Relaxed surfaces of Fe13Zn3 (Pm-3m)

Miller indices refer to the conventional cell with roughly a = 5.8 Å. A slab's termination, or an adsorbate's site, needn't be the most stable one. Unless it was free, the lattice is the bulk crystal's, which may come from another functional.

A (310) slab (78 Fe and 18 Zn atoms, net moment 209 μB), relaxed in r2SCAN with the first 40 atoms held:
96
Lattice="5.7675 0 0 0 18.2386 0 0 0 26.8917" pbc="T T F"
Zn 0 0 11.614
Fe 2.884 0 11.614
Fe 1.418 4.544 11.645
Fe 4.35 4.544 11.645
Fe 0 9.119 11.614
Fe 2.884 9.119 11.614
Fe 1.418 13.694 11.584
Fe 4.35 13.694 11.584
Fe 1.418 1.854 12.542
Fe 4.35 1.854 12.542
Fe 0 6.383 12.526
Zn 2.884 6.383 12.526
Fe 1.418 10.913 12.511
Fe 4.35 10.913 12.511
Fe 0 15.503 12.526
Zn 2.884 15.503 12.526
Fe 0 3.648 13.438
Fe 2.884 3.648 13.438
Fe 1.418 8.223 13.408
Fe 4.35 8.223 13.408
Zn 0 12.767 13.438
Fe 2.884 12.767 13.438
Fe 1.418 17.311 13.469
Fe 4.35 17.311 13.469
Fe 1.418 5.441 14.335
Fe 4.35 5.441 14.335
Fe 0 0.912 14.35
Zn 2.884 0.912 14.35
Fe 0 10.031 14.35
Zn 2.884 10.031 14.35
Fe 1.418 14.621 14.365
Fe 4.35 14.621 14.365
Fe 1.418 2.751 15.232
Fe 4.35 2.751 15.232
Zn 0 7.295 15.262
Fe 2.884 7.295 15.262
Fe 1.418 11.84 15.293
Fe 4.35 11.84 15.293
Fe 0 16.415 15.262
Fe 2.884 16.415 15.262
Fe 1.4 18.197 7.157
Fe 4.368 18.197 7.157
Fe 2.884 1.712 8.023
Fe 0 1.766 7.992
Fe 1.341 15.403 8.019
Fe 4.427 15.403 8.019
Fe 1.453 3.585 8.848
Fe 4.314 3.585 8.848
Fe 1.35 12.875 8.887
Fe 4.418 12.875 8.887
Zn 2.884 17.228 8.915
Fe 0 17.289 8.892
Zn 0 5.481 9.747
Fe 1.437 0.898 9.778
Fe 4.331 0.898 9.778
Fe 0 14.61 9.813
Fe 2.884 14.579 9.771
Fe 2.884 5.423 9.875
Fe 1.373 9.954 9.857
Fe 4.394 9.954 9.857
Fe 0 2.739 10.665
Zn 2.884 2.719 10.733
Fe 1.425 7.37 10.675
Fe 4.343 7.37 10.675
Fe 0 11.842 10.669
Zn 2.884 11.847 10.656
Fe 1.423 16.39 10.73
Fe 4.344 16.39 10.73
Fe 0 13.692 16.141
Zn 2.884 13.694 16.144
Fe 0 4.533 16.205
Fe 1.421 9.142 16.203
Fe 4.347 9.142 16.203
Fe 1.423 18.231 16.184
Fe 4.344 18.231 16.184
Zn 2.884 4.483 16.268
Fe 2.884 1.804 16.966
Zn 0 1.839 17.082
Fe 1.462 6.4 17.067
Fe 4.305 6.4 17.067
Fe 0 10.985 17.054
Fe 2.884 10.963 17.087
Fe 1.428 15.544 17.066
Fe 4.339 15.544 17.066
Fe 0 8.209 17.929
Fe 0 17.323 17.927
Fe 1.427 12.814 17.973
Fe 4.341 12.814 17.973
Zn 2.884 17.349 18.003
Zn 2.884 8.244 18.072
Fe 1.338 10.145 18.839
Fe 4.429 10.145 18.839
Fe 2.884 14.61 18.789
Zn 0 14.656 18.897
Fe 0 12.026 19.682
Zn 2.884 11.958 19.765

A (100) slab (52 Fe and 12 Zn atoms, net moment 139.2 μB), relaxed in r2SCAN:
64
Lattice="5.7675 0 0 0 11.5351 0 0 0 25.6751" pbc="T T F"
Zn 0 8.665 7.149
Zn 2.884 11.502 7.126
Fe 2.884 8.712 7.226
Fe 0 11.441 7.177
Fe 1.358 1.476 8.483
Fe 4.409 1.476 8.483
Fe 1.369 4.39 8.53
Fe 4.398 4.39 8.53
Fe 1.437 7.116 8.511
Fe 4.331 7.116 8.511
Fe 1.437 10.102 8.551
Fe 4.331 10.102 8.551
Fe 2.884 0.058 9.942
Zn 2.884 2.883 9.927
Fe 2.884 5.715 9.934
Fe 0 0.03 9.954
Fe 0 2.916 9.958
Fe 0 5.759 9.963
Fe 0 8.615 9.962
Zn 2.884 8.625 9.974
Fe 1.421 10.131 11.345
Fe 4.347 10.131 11.345
Fe 1.421 1.447 11.389
Fe 4.347 1.447 11.389
Fe 1.426 4.335 11.397
Fe 4.342 4.335 11.397
Fe 1.425 7.166 11.375
Fe 4.343 7.166 11.375
Fe 0 0.001 12.827
Fe 0 5.769 12.848
Zn 0 8.659 12.803
Fe 2.884 8.655 12.817
Zn 2.884 11.532 12.82
Zn 0 2.892 12.873
Fe 2.884 2.887 12.858
Zn 2.884 5.764 12.855
Fe 1.425 1.398 14.3
Fe 4.343 1.398 14.3
Fe 1.421 4.363 14.33
Fe 4.347 4.363 14.33
Fe 1.421 7.215 14.287
Fe 4.347 7.215 14.287
Fe 1.426 10.103 14.278
Fe 4.342 10.103 14.278
Fe 0 2.848 15.713
Zn 2.884 2.858 15.701
Fe 0 5.798 15.721
Fe 2.884 5.826 15.733
Fe 0 8.683 15.718
Zn 2.884 8.651 15.748
Fe 0 11.527 15.712
Fe 2.884 11.482 15.741
Fe 1.437 4.335 17.124
Fe 4.331 4.335 17.124
Fe 1.369 10.158 17.145
Fe 4.398 10.158 17.145
Fe 1.437 1.348 17.164
Fe 4.331 1.348 17.164
Fe 1.358 7.244 17.192
Fe 4.409 7.244 17.192
Fe 2.884 2.944 18.449
Zn 0 2.898 18.526
Fe 0 5.674 18.498
Zn 2.884 5.734 18.549
